Relaxed structures from a DFT study of N in place of O at the 180° domain wall on (010) in polar orthorhombic (Pca21) HfO2

They can include metastable forms and reference structures, such as a clean host or a free molecule. Learned potentials proposed many of the starting structures, and made any amorphous part.

The defect with the wall at one place (Hf56NO111, charge -1), relaxed in r2SCAN+rVV10:
168
Lattice="5.0433 5.2312 0 -5.0433 5.2312 0 0.0001 0.0002 35.0619" pbc="T T T"
O -1.216 1.369 0.225
O -3.738 6.479 0.225
O 1.305 6.478 0.225
O -1.216 6.6 0.225
Hf 0.085 2.796 1.151
Hf -2.437 5.052 1.151
Hf 2.606 5.052 1.151
Hf 0.085 8.027 1.151
O -3.084 3.282 2.108
O 1.959 3.282 2.108
O -0.563 4.566 2.108
O -0.563 9.797 2.108
O -0.552 1.946 2.876
O -3.074 5.902 2.876
O 1.969 5.902 2.876
O -0.553 7.178 2.876
Hf 0.109 0.175 3.841
Hf 0.109 5.406 3.841
Hf -2.413 7.675 3.841
Hf 2.631 7.675 3.841
O -1.149 3.847 4.788
O -3.671 4.003 4.788
O 1.373 4.003 4.788
O -1.149 9.079 4.788
O -1.157 1.231 5.204
O -1.157 6.462 5.203
O -3.679 6.619 5.204
O 1.365 6.619 5.203
Hf 0.107 2.789 6.174
Hf -2.415 5.061 6.174
Hf 2.629 5.061 6.174
Hf 0.107 8.021 6.173
O -3.097 3.301 7.137
O 1.947 3.301 7.137
O -0.575 4.55 7.137
O -0.575 9.781 7.137
O -0.581 1.929 7.864
O -3.103 5.922 7.863
O 1.94 5.923 7.862
O -0.583 7.16 7.862
Hf 0.105 0.17 8.863
Hf 0.105 5.404 8.861
Hf -2.416 7.68 8.863
Hf 2.627 7.681 8.863
O -1.146 3.842 9.803
O -3.667 4.012 9.804
O 1.377 4.013 9.801
O -1.145 9.07 9.802
O -1.162 1.228 10.207
O -1.161 6.459 10.209
O -3.683 6.624 10.209
O 1.359 6.626 10.206
Hf 0.108 2.791 11.197
Hf -2.414 5.064 11.201
Hf 2.627 5.063 11.199
Hf 0.106 8.018 11.203
O 1.945 3.3 12.149
O -0.58 9.783 12.148
O -3.1 3.303 12.15
O -0.578 4.552 12.154
O -0.591 1.928 12.868
O -3.115 5.928 12.877
O 1.92 5.933 12.865
O -0.598 7.158 12.878
Hf 0.1 0.168 13.881
Hf 0.098 5.398 13.893
Hf -2.433 7.685 13.893
Hf 2.621 7.679 13.884
O -1.163 3.845 14.821
O -3.68 4 14.813
O 1.388 4.027 14.804
O -1.148 9.067 14.812
O 3.868 6.444 15.192
O -1.174 6.465 15.23
O -3.692 6.609 15.238
O 1.353 6.623 15.229
Hf -2.426 5.053 16.208
Hf 2.631 5.069 16.215
Hf 0.088 8.015 16.217
Hf 0.088 2.771 16.259
O 1.969 3.291 17.149
O -3.13 3.303 17.166
O -0.582 4.588 17.151
O -0.588 9.755 17.16
N -0.593 1.927 17.93
O -3.068 5.887 17.937
O 1.875 5.897 17.904
O -0.606 7.172 17.923
Hf 2.647 7.645 18.847
Hf 0.069 0.217 18.867
Hf 0.059 5.409 18.891
Hf -2.465 7.672 18.885
O 1.322 3.982 19.84
O -1.204 9.092 19.841
O -1.197 3.876 19.858
O -3.71 3.989 19.869
O -1.188 1.239 20.343
O -1.188 6.485 20.275
O -3.697 6.6 20.291
O 1.337 6.581 20.275
Hf 0.07 2.786 21.195
Hf -2.449 5.048 21.194
Hf 2.594 5.048 21.201
Hf 0.092 8.028 21.177
O -3.093 3.281 22.192
O 1.941 3.279 22.182
O -0.571 4.557 22.183
O -0.578 9.779 22.19
O -0.556 1.957 22.972
O -3.086 5.886 22.964
O 1.961 5.887 22.966
O -0.562 7.181 22.952
Hf 0.083 0.177 23.884
Hf 0.083 5.412 23.882
Hf -2.436 7.662 23.881
Hf 2.607 7.663 23.89
O 1.312 3.865 24.839
O -1.21 3.978 24.841
O 3.833 3.975 24.842
O 1.311 9.096 24.843
O -1.179 1.239 25.299
O -1.179 6.473 25.293
O -3.7 6.601 25.296
O 1.342 6.601 25.297
Hf 0.04 2.792 26.193
Hf 2.56 5.048 26.195
Hf -2.483 5.051 26.195
Hf 0.038 8.024 26.195
O -1.834 3.282 27.176
O -4.356 4.561 27.177
O 0.688 4.56 27.177
O -1.834 8.514 27.178
O 0.669 1.949 27.948
O -1.852 5.894 27.948
O 3.189 5.893 27.949
O 0.669 7.181 27.948
Hf 0.013 0.175 28.885
Hf 0.014 5.406 28.886
Hf -2.509 7.669 28.886
Hf 2.535 7.669 28.885
O 1.282 3.851 29.852
O -1.24 3.993 29.851
O 3.804 3.993 29.852
O 1.282 9.083 29.852
O -1.249 1.38 30.278
O -3.77 6.465 30.278
O 1.273 6.465 30.279
O -1.248 6.61 30.278
Hf 0.016 2.789 31.213
Hf -2.506 5.056 31.213
Hf 2.537 5.056 31.213
Hf 0.016 8.021 31.213
O -1.848 3.285 32.181
O -4.37 4.561 32.181
O 0.674 4.561 32.181
O -1.848 8.516 32.181
O 0.681 1.952 32.953
O -1.841 5.895 32.953
O 3.202 5.895 32.953
O 0.681 7.183 32.953
Hf 0.035 0.18 33.904
Hf 0.035 5.411 33.904
Hf -2.486 7.666 33.904
Hf 2.557 7.666 33.904
O -1.186 3.863 34.834
O -3.707 3.984 34.834
O 1.336 3.984 34.834
O -1.186 9.094 34.834
